Relaxed structures: C2/m SrBi2O4(100) on R-3c NdAlO3(11-20)

3 cells of SrBi2O4(100) on 2 of NdAlO3(11-20), with [011] along [2-201]; the film is strained by +0.8% and −0.2% in the plane and −0.1% along its normal. The learned potential PET-MAD placed the film on the substrate, for up to three pairs of terminations. DFT then relaxed up to 6 Å on each side of the interface, with the rest of the substrate held and the rest of the film rigid, and the same atoms of each slab alone.

The interface (28 Al, 24 Bi, 28 Nd, 132 O and 12 Sr atoms), relaxed in r2SCAN+rVV10:
224
Lattice="-0.0807 7.4897 0 -10.5525 0 0 0 0 50.4" pbc="T T F"
O -6.935 0.033 6.842
O -1.659 0.033 6.842
O -8.94 3.714 6.839
O -3.663 3.714 6.839
O -10.611 5.619 7.707
O -5.334 5.619 7.707
Nd -7.936 1.874 7.831
Nd -2.66 1.874 7.831
Nd -7.976 5.621 7.762
Nd -2.7 5.621 7.762
O -5.298 1.87 7.908
O -0.021 1.87 7.908
Al -10.387 3.769 7.95
Al -5.111 3.769 7.95
Al -5.565 7.466 7.951
Al -0.289 7.466 7.951
O -6.729 3.815 8.984
O -1.453 3.815 8.984
O -9.225 7.42 8.991
O -3.949 7.42 8.991
O -9.405 3.821 9.459
O -4.129 3.821 9.459
O -6.548 7.41 9.458
O -1.272 7.41 9.458
O -7.933 1.873 10.413
O -2.656 1.873 10.413
Nd -5.297 1.873 10.549
Nd -0.02 1.873 10.549
Al -7.923 0.01 10.572
Al -2.647 0.01 10.572
Al -7.947 3.734 10.571
Al -2.671 3.734 10.571
Nd -5.337 5.619 10.586
Nd -0.06 5.619 10.586
O -7.976 5.616 10.718
O -2.7 5.616 10.718
O -9.352 0.128 11.793
O -4.076 0.128 11.793
O -6.517 3.617 11.791
O -1.241 3.617 11.791
O -6.72 0.13 12.067
O -1.444 0.13 12.067
O -9.15 3.613 12.067
O -3.873 3.613 12.067
O -5.337 5.617 13.015
O -0.06 5.617 13.015
Al -5.276 0 13.265
Al 0 0 13.265
Nd -7.934 1.872 13.265
Nd -2.658 1.872 13.265
Al -5.317 3.745 13.265
Al -0.04 3.745 13.265
Nd -7.975 5.617 13.265
Nd -2.699 5.617 13.265
O -5.296 1.872 13.516
O -0.02 1.872 13.516
O -6.762 3.921 14.469
O -1.486 3.921 14.469
O -9.188 7.313 14.469
O -3.912 7.313 14.469
O -9.4 3.921 14.72
O -4.124 3.921 14.72
O -6.55 7.313 14.72
O -1.273 7.313 14.72
O -7.934 1.872 15.673
O -2.658 1.872 15.673
Al -7.914 0 15.924
Al -2.638 0 15.924
Nd -5.296 1.872 15.924
Nd -0.02 1.872 15.924
Al -7.955 3.745 15.924
Al -2.678 3.745 15.924
Nd -5.337 5.617 15.924
Nd -0.06 5.617 15.924
O -7.975 5.617 16.174
O -2.699 5.617 16.174
O -9.36 0.177 17.128
O -4.083 0.177 17.128
O -6.509 3.568 17.128
O -1.233 3.568 17.128
O -6.722 0.177 17.378
O -1.445 0.177 17.378
O -9.147 3.568 17.378
O -3.871 3.568 17.378
O -5.337 5.617 18.331
O -0.06 5.617 18.331
Al -5.276 0 18.582
Al 0 0 18.582
Nd -7.934 1.872 18.582
Nd -2.658 1.872 18.582
Al -5.317 3.745 18.582
Al -0.04 3.745 18.582
Nd -7.975 5.617 18.582
Nd -2.699 5.617 18.582
O -5.296 1.872 18.833
O -0.02 1.872 18.833
O -6.809 3.902 19.74
O -1.536 3.894 19.729
O -9.14 7.333 19.737
O -3.859 7.338 19.723
O -9.439 3.89 20.105
O -4.159 3.889 20.082
O -6.513 7.345 20.105
O -1.24 7.347 20.082
O -7.935 1.873 21.037
O -2.664 1.873 21.074
Nd -10.552 1.866 21.224
Nd -5.326 1.884 21.227
Al -2.678 3.751 21.238
Al -2.723 7.483 21.236
Al -7.916 0.003 21.278
Al -7.96 3.742 21.277
Nd -5.34 5.61 21.259
Nd -0.064 5.622 21.264
O -2.698 5.616 21.45
O -7.979 5.617 21.48
O -9.436 0.09 22.297
O -4.16 0.11 22.28
O -1.169 3.624 22.298
O -6.446 3.663 22.306
O -1.479 0.093 22.838
O -3.848 3.661 22.843
O -6.775 0.126 22.926
O -9.104 3.617 22.928
Al -10.383 0.015 23.815
Al -5.09 0.043 23.813
Al -5.501 3.73 23.828
Al -0.232 3.701 23.837
O -5.311 5.635 23.786
O -0.107 5.603 23.775
Nd -7.967 5.611 23.932
Nd -2.707 5.609 23.904
Nd -2.658 1.874 23.961
O -0.043 1.847 24.108
O -5.282 1.895 24.076
Nd -7.944 1.879 24.32
O -1.696 3.774 24.917
O -9.067 7.353 24.938
O -3.714 7.469 24.897
O -6.884 3.87 24.968
O -8.006 1.887 26.809
Bi -9.369 3.762 27.234
Bi -5.65 1.203 27.269
Bi -2.291 6.297 27.388
O -3.504 4.541 27.5
O -7.044 7.008 27.474
Bi -9.153 0.18 27.617
Bi -2.095 2.781 27.725
O -10.486 2.052 27.792
O -0.858 4.544 27.822
Bi -5.689 5.189 27.801
O -4.404 6.993 27.831
O -8.63 4.269 29.044
O -5.512 1.935 29.16
O -1.88 6.859 29.288
O -8.952 0.33 29.661
O -2.17 2.775 29.748
O -5.621 5.274 29.815
Sr -7.706 2.267 30.422
Sr -0.768 4.748 30.427
Sr -4.249 7.244 30.425
Sr -0.698 0.932 30.836
Sr -4.328 3.379 30.913
Sr -7.833 5.909 30.866
O -6.374 0.391 31.537
O -9.922 2.924 31.524
O -2.935 5.355 31.539
O -3.115 1.301 32.061
O -6.659 3.798 32.061
O -10.203 6.294 32.061
Bi -6.34 0.455 33.542
Bi -9.884 2.951 33.542
Bi -2.876 5.448 33.542
O -8.5 1.138 33.684
O -0.568 1.169 33.69
O -1.492 3.634 33.684
O -4.113 3.666 33.69
O -5.036 6.131 33.684
O -7.657 6.162 33.69
Bi -2.709 1.885 33.975
Bi -6.253 4.382 33.975
Bi -9.797 6.878 33.975
Bi -7.914 1.984 36.868
Bi -0.905 4.48 36.868
Bi -4.45 6.977 36.868
O -9.132 0.233 37.156
O -6.513 0.202 37.154
O -10.057 2.698 37.154
O -2.123 2.73 37.156
O -5.668 5.226 37.156
O -3.049 5.195 37.154
Bi -0.738 0.916 37.302
Bi -4.282 3.413 37.302
Bi -7.827 5.909 37.302
O -3.962 0.07 38.781
O -7.506 2.566 38.781
O -0.498 5.063 38.781
O -0.695 0.973 39.316
O -4.239 3.47 39.316
O -7.784 5.966 39.316
Sr -6.331 0.453 39.95
Sr -9.875 2.949 39.95
Sr -2.867 5.446 39.95
Sr -2.909 1.588 40.456
Sr -6.454 4.085 40.456
Sr -9.998 6.581 40.456
O -8.539 1.073 41.089
O -1.53 3.57 41.089
O -5.075 6.066 41.089
O -5.288 1.97 41.615
O -8.833 4.467 41.615
O -1.825 6.963 41.615
Bi -8.512 1.097 43.102
Bi -1.504 3.594 43.102
Bi -5.048 6.091 43.102
O -2.743 1.824 43.218
O -0.121 1.785 43.178
O -6.287 4.32 43.218
O -3.666 4.281 43.178
O -9.832 6.817 43.218
O -7.21 6.778 43.178
Bi -1.337 0.058 43.513
Bi -4.882 2.554 43.513
Bi -8.426 5.051 43.513

The strained slab of C2/m SrBi2O4(100) alone (24 Bi, 48 O and 12 Sr atoms), relaxed in r2SCAN+rVV10:
84
Lattice="-0.0807 7.4897 0 -10.5525 0 0 0 0 30.24" pbc="T T F"
Bi -5.768 1.274 7.017
Bi -9.312 3.771 7.017
Bi -2.304 6.268 7.017
O -7.895 2.015 7.339
O -0.887 4.512 7.339
O -4.431 7.008 7.339
O -10.518 2.051 7.383
O -3.51 4.548 7.382
O -7.054 7.044 7.382
Bi -9.137 0.245 7.466
Bi -2.129 2.742 7.466
Bi -5.673 5.239 7.466
O -5.334 1.895 8.896
O -8.879 4.391 8.896
O -1.87 6.888 8.896
O -9.102 0.283 9.472
O -2.094 2.78 9.472
O -5.638 5.276 9.472
Sr -7.72 2.272 10.078
Sr -0.712 4.768 10.078
Sr -4.257 7.265 10.079
Sr -0.754 0.907 10.603
Sr -4.298 3.404 10.603
Sr -7.843 5.9 10.603
O -6.387 0.395 11.228
O -9.931 2.891 11.228
O -2.923 5.388 11.228
O -3.127 1.292 11.758
O -6.671 3.788 11.758
O -10.215 6.285 11.758
Bi -6.352 0.446 13.238
Bi -9.896 2.942 13.238
Bi -2.888 5.439 13.238
O -8.512 1.128 13.38
O -0.58 1.16 13.387
O -1.504 3.625 13.38
O -4.125 3.656 13.387
O -5.048 6.122 13.38
O -7.669 6.153 13.387
Bi -2.721 1.876 13.672
Bi -6.265 4.372 13.672
Bi -9.81 6.869 13.672
Bi -7.926 1.974 16.564
Bi -0.918 4.471 16.564
Bi -4.462 6.968 16.564
O -9.144 0.224 16.853
O -6.525 0.192 16.85
O -10.069 2.689 16.85
O -2.135 2.72 16.853
O -5.68 5.217 16.853
O -3.061 5.186 16.85
Bi -0.75 0.907 16.998
Bi -4.295 3.403 16.998
Bi -7.839 5.9 16.998
O -3.974 0.06 18.477
O -7.518 2.557 18.477
O -0.51 5.053 18.477
O -0.707 0.964 19.013
O -4.251 3.46 19.013
O -7.796 5.957 19.013
Sr -6.343 0.443 19.646
Sr -9.887 2.94 19.646
Sr -2.879 5.436 19.646
Sr -2.922 1.579 20.153
Sr -6.466 4.075 20.153
Sr -10.01 6.572 20.153
O -8.551 1.064 20.786
O -1.542 3.561 20.786
O -5.087 6.057 20.786
O -5.3 1.961 21.311
O -8.845 4.457 21.311
O -1.837 6.954 21.311
Bi -8.524 1.088 22.799
Bi -1.516 3.584 22.799
Bi -5.061 6.081 22.799
O -2.755 1.814 22.914
O -0.133 1.775 22.874
O -6.299 4.311 22.914
O -3.678 4.272 22.874
O -9.844 6.807 22.914
O -7.222 6.768 22.874
Bi -1.35 0.048 23.21
Bi -4.894 2.545 23.21
Bi -8.438 5.042 23.21
